Relaxed crystal structures

CsCoO2 (Cc), relaxed in r2SCAN+U:
{"group": "Cc", "cell": {"a": 10.169, "b": 5.867, "c": 10.297, "beta": 110.12}, "sites": [["Cs", "4a", 0, 0.2295, 0], ["Cs", "4a", 0.1249, 0.2668, 0.3737], ["Co", "4a", 0.2483, 0.25, 0.7489], ["Co", "4a", 0.3747, 0.2517, 0.1256], ["O", "4a", 0.0605, 0.2967, 0.6476], ["O", "4a", 0.2823, 0.2686, 0.9365], ["O", "4a", 0.2934, 0.0356, 0.2028], ["O", "4a", 0.3555, 0.4774, 0.711]]}

KCoO2 (P21/c), relaxed in r2SCAN+U:
{"group": "P2_1/c", "cell": {"a": 6.201, "b": 7.996, "c": 5.772, "beta": 114.22}, "sites": [["K", "4e", 0.3423, 0.5939, 0.1799], ["Co", "4e", 0.0946, 0.1464, 0.1039], ["O", "4e", 0.1631, 0.1879, 0.4335], ["O", "4e", 0.2202, 0.9305, 0.0919]]}

CsCoO2 (Pnma), relaxed in r2SCAN+U:
{"group": "Pnma", "cell": {"a": 6.25, "b": 6.155, "c": 7.611}, "sites": [["Cs", "4c", -0.0918, 0.25, 0.6239], ["Co", "4c", 0.9604, 0.25, 0.1299], ["O", "4a", 0, 0, 0], ["O", "4c", 0.1815, 0.25, 0.2931]]}

CsCoO2 (C2/c), relaxed in r2SCAN+U:
{"group": "C2/c", "cell": {"a": 10.143, "b": 5.848, "c": 10.362, "beta": 109.79}, "sites": [["Cs", "8f", 0.0614, 0.2469, 0.4383], ["Co", "8f", 0.1873, 0.2549, 0.8114], ["O", "4c", 0.25, 0.25, 0], ["O", "4e", 0, 0.8246, 0.25], ["O", "8f", 0.2254, 0.4511, 0.2683]]}

RbCoO2 (Pnma), relaxed in r2SCAN+U:
{"group": "Pnma", "cell": {"a": 6.13, "b": 6.085, "c": 7.253}, "sites": [["Rb", "4c", 0.8811, 0.25, 0.6366], ["Co", "4c", 0.9412, 0.25, 0.134], ["O", "4a", 0, 0, 0], ["O", "4c", 0.1458, 0.25, 0.3216]]}

CsCoO2 (P212121), relaxed in PBE+U:
{"group": "P2_12_12_1", "cell": {"a": 6.04, "b": 6.151, "c": 8.109}, "sites": [["Cs", "4a", 0.0138, 0.1675, 0.382], ["Co", "4a", 0.0017, 0.7017, 0.6241], ["O", "4a", 0.0406, 0.4416, 0.7247], ["O", "4a", 0.2138, 0.2202, 0.0315]]}
